Relaxed crystal structures

K2Zn3Se4 (P-4m2), relaxed in r2SCAN+rVV10:
{"group": "P-4m2", "cell": {"a": 4.176, "c": 12.667}, "sites": [["Zn", "1a", 0, 0, 0], ["Zn", "2f", 0.5, 0.5, 0.2082], ["Se", "2g", 0, 0.5, 0.1043], ["Se", "2g", 0, 0.5, 0.6796], ["K", "2g", 0, 0.5, 0.4073]]}

Tl2Zn3Se4 (P-4m2), relaxed in r2SCAN+rVV10:
{"group": "P-4m2", "cell": {"a": 3.954, "c": 14.274}, "sites": [["Zn", "1a", 0, 0, 0], ["Zn", "2f", 0.5, 0.5, 0.1995], ["Se", "2g", 0, 0.5, 0.0998], ["Se", "2g", 0, 0.5, 0.6952], ["Tl", "2g", 0, 0.5, 0.4081]]}

K2Zn13Se14 (P-4m2), relaxed in r2SCAN+rVV10:
{"group": "P-4m2", "cell": {"a": 4.046, "c": 40.818}, "sites": [["Zn", "1a", 0, 0, 0], ["Zn", "2f", 0.5, 0.5, 0.0678], ["Zn", "2e", 0, 0, 0.1357], ["Zn", "2f", 0.5, 0.5, 0.2035], ["Zn", "2e", 0, 0, 0.2714], ["Zn", "2f", 0.5, 0.5, 0.3393], ["Zn", "2e", 0, 0, 0.4068], ["Se", "2g", 0, 0.5, 0.0339], ["Se", "2g", 0, 0.5, 0.8982], ["Se", "2g", 0, 0.5, 0.1696], ["Se", "2g", 0, 0.5, 0.7625], ["Se", "2g", 0, 0.5, 0.3053], ["Se", "2g", 0, 0.5, 0.6269], ["Se", "2g", 0, 0.5, 0.4426], ["K", "2g", 0, 0.5, 0.5284]]}

Rb2Zn13Se14 (P-4m2), relaxed in r2SCAN+rVV10:
{"group": "P-4m2", "cell": {"a": 4.055, "c": 41.236}, "sites": [["Zn", "1a", 0, 0, 0], ["Zn", "2f", 0.5, 0.5, 0.067], ["Zn", "2e", 0, 0, 0.1339], ["Zn", "2f", 0.5, 0.5, 0.2009], ["Zn", "2e", 0, 0, 0.2679], ["Zn", "2f", 0.5, 0.5, 0.3349], ["Zn", "2e", 0, 0, 0.4016], ["Se", "2g", 0, 0.5, 0.0335], ["Se", "2g", 0, 0.5, 0.8995], ["Se", "2g", 0, 0.5, 0.1674], ["Se", "2g", 0, 0.5, 0.7656], ["Se", "2g", 0, 0.5, 0.3014], ["Se", "2g", 0, 0.5, 0.6317], ["Se", "2g", 0, 0.5, 0.4366], ["Rb", "2g", 0, 0.5, 0.529]]}

Zn5Se4F2 (I41/amd), relaxed in r2SCAN+rVV10:
{"group": "I4_1/amd", "origin": 1, "cell": {"a": 4.038, "c": 53.778}, "sites": [["Zn", "4a", 0, 0, 0], ["Zn", "8e", 0, 0, 0.5516], ["Zn", "8e", 0, 0, 0.1015], ["Se", "8e", 0, 0, 0.7758], ["Se", "8e", 0, 0, 0.3272], ["F", "8e", 0, 0, 0.8612]]}

Zn2SeF2 (P-4m2), relaxed in r2SCAN+rVV10:
{"group": "P-4m2", "cell": {"a": 3.668, "c": 7.495}, "sites": [["Se", "1a", 0, 0, 0], ["Zn", "2g", 0, 0.5, 0.1998], ["F", "2f", 0.5, 0.5, 0.3034]]}

K2Zn21Se22 (P-4m2), relaxed in r2SCAN+rVV10:
{"group": "P-4m2", "cell": {"a": 4.025, "c": 63.38}, "sites": [["Zn", "1a", 0, 0, 0], ["Zn", "2f", 0.5, 0.5, 0.044], ["Zn", "2e", 0, 0, 0.088], ["Zn", "2f", 0.5, 0.5, 0.132], ["Zn", "2e", 0, 0, 0.1759], ["Zn", "2f", 0.5, 0.5, 0.2199], ["Zn", "2e", 0, 0, 0.2639], ["Zn", "2f", 0.5, 0.5, 0.3079], ["Zn", "2e", 0, 0, 0.3519], ["Zn", "2f", 0.5, 0.5, 0.3959], ["Zn", "2e", 0, 0, 0.4397], ["Se", "2g", 0, 0.5, 0.022], ["Se", "2g", 0, 0.5, 0.934], ["Se", "2g", 0, 0.5, 0.11], ["Se", "2g", 0, 0.5, 0.846], ["Se", "2g", 0, 0.5, 0.1979], ["Se", "2g", 0, 0.5, 0.7581], ["Se", "2g", 0, 0.5, 0.2859], ["Se", "2g", 0, 0.5, 0.6701], ["Se", "2g", 0, 0.5, 0.3739], ["Se", "2g", 0, 0.5, 0.5822], ["Se", "2g", 0, 0.5, 0.4628], ["K", "2g", 0, 0.5, 0.5182]]}

K2Zn21Se22 (Pm), relaxed in r2SCAN+rVV10:
{"group": "Pm", "cell": {"a": 6.929, "b": 3.988, "c": 37.263, "beta": 90.04}, "sites": [["K", "1a", 0.6666, 0, 0.0004], ["K", "1b", 0.1664, 0.5, 0.0004], ["Se", "1a", -0.0004, 0, 0.0623], ["Se", "1b", 0.4997, 0.5, 0.0622], ["Se", "1a", 0.3329, 0, 0.1515], ["Se", "1b", 0.8326, 0.5, 0.1516], ["Se", "1a", 0.6657, 0, 0.2389], ["Se", "1b", 0.166, 0.5, 0.2386], ["Se", "1a", -0.001, 0, 0.3258], ["Se", "1b", 0.4981, 0.5, 0.3262], ["Se", "1a", 0.3393, 0, 0.414], ["Se", "1b", 0.8342, 0.5, 0.4127], ["Se", "1a", 0.6374, 0, 0.5006], ["Se", "1b", 0.1009, 0.5, 0.5009], ["Se", "1a", 0.0043, 0, 0.588], ["Se", "1b", 0.5064, 0.5, 0.5873], ["Se", "1a", 0.3345, 0, 0.675], ["Se", "1b", 0.833, 0.5, 0.675], ["Se", "1a", 0.6672, 0, 0.7623], ["Se", "1b", 0.167, 0.5, 0.7623], ["Se", "1a", 0.0003, 0, 0.8495], ["Se", "1b", 0.5002, 0.5, 0.8495], ["Se", "1a", 0.3334, 0, 0.9388], ["Se", "1b", 0.8334, 0.5, 0.9388], ["Zn", "1a", 0.3329, 0, 0.0862], ["Zn", "1b", 0.8327, 0.5, 0.0863], ["Zn", "1a", 0.6657, 0, 0.1732], ["Zn", "1b", 0.1659, 0.5, 0.173], ["Zn", "1a", -0.0007, 0, 0.2603], ["Zn", "1b", 0.4984, 0.5, 0.2606], ["Zn", "1a", 0.3308, 0, 0.3479], ["Zn", "1b", 0.8321, 0.5, 0.3476], ["Zn", "1a", 0.6784, 0, 0.4373], ["Zn", "1b", 0.1648, 0.5, 0.4341], ["Zn", "1a", 0.3038, 0, 0.499], ["Zn", "1a", 0.6757, 0, 0.5643], ["Zn", "1b", 0.1731, 0.5, 0.5672], ["Zn", "1a", 0.0012, 0, 0.6537], ["Zn", "1b", 0.5, 0.5, 0.6527], ["Zn", "1a", 0.3343, 0, 0.7405], ["Zn", "1b", 0.8339, 0.5, 0.7405], ["Zn", "1a", 0.6673, 0, 0.8279], ["Zn", "1b", 0.1672, 0.5, 0.8278], ["Zn", "1a", 0.0003, 0, 0.9147], ["Zn", "1b", 0.5002, 0.5, 0.9147]]}

K2Zn21Se22 (P1), relaxed in r2SCAN+rVV10:
{"group": "P1", "cell": {"a": 6.934, "b": 3.986, "c": 37.182, "alpha": 89.9, "beta": 90.23, "gamma": 90.04}, "sites": [["K", "1a", 0.6658, 0.0012, 0.0005], ["K", "1a", 0.1656, 0.5013, 0.0005], ["Se", "1a", -0.0003, 0.0001, 0.0625], ["Se", "1a", 0.4997, 0.5, 0.0624], ["Se", "1a", 0.3342, -0.0018, 0.1519], ["Se", "1a", 0.8339, 0.4985, 0.1519], ["Se", "1a", 0.6685, -0.003, 0.2394], ["Se", "1a", 0.1682, 0.4961, 0.2392], ["Se", "1a", 1.0033, -0.005, 0.3268], ["Se", "1a", 0.502, 0.4966, 0.3268], ["Se", "1a", 0.345, -0.0135, 0.4149], ["Se", "1a", 0.8343, 0.4655, 0.4136], ["Se", "1a", 0.6617, 0.1716, 0.5005], ["Se", "1a", 0.1281, 0.5895, 0.5006], ["Se", "1a", -0.0067, 0.0058, 0.5874], ["Se", "1a", 0.4989, 0.4889, 0.5865], ["Se", "1a", 0.3292, 0.0082, 0.6743], ["Se", "1a", 0.8278, 0.5082, 0.6746], ["Se", "1a", 0.6628, 0.0061, 0.762], ["Se", "1a", 0.1632, 0.5057, 0.7618], ["Se", "1a", -0.0026, 0.0042, 0.8493], ["Se", "1a", 0.4972, 0.5042, 0.8494], ["Se", "1a", 0.3316, 0.0025, 0.9388], ["Se", "1a", 0.8317, 0.5024, 0.9388], ["Zn", "1a", 0.3332, -0.0005, 0.0865], ["Zn", "1a", 0.833, 0.4996, 0.0865], ["Zn", "1a", 0.6673, -0.002, 0.1737], ["Zn", "1a", 0.1672, 0.4977, 0.1735], ["Zn", "1a", 1.0021, -0.0045, 0.2611], ["Zn", "1a", 0.501, 0.4966, 0.261], ["Zn", "1a", 0.3362, -0.0037, 0.3487], ["Zn", "1a", 0.8354, 0.4951, 0.3484], ["Zn", "1a", 0.6842, -0.0495, 0.4407], ["Zn", "1a", 0.1655, 0.4895, 0.4336], ["Zn", "1a", 0.3294, 0.0816, 0.4986], ["Zn", "1a", 0.6656, -0.0243, 0.5618], ["Zn", "1a", 0.163, 0.5073, 0.5674], ["Zn", "1a", -0.005, 0.0086, 0.6531], ["Zn", "1a", 0.4955, 0.5094, 0.6521], ["Zn", "1a", 0.33, 0.0061, 0.7399], ["Zn", "1a", 0.8295, 0.5067, 0.7402], ["Zn", "1a", 0.664, 0.0048, 0.8277], ["Zn", "1a", 0.1642, 0.5047, 0.8275], ["Zn", "1a", -0.0016, 0.0029, 0.9146], ["Zn", "1a", 0.4982, 0.503, 0.9147]]}
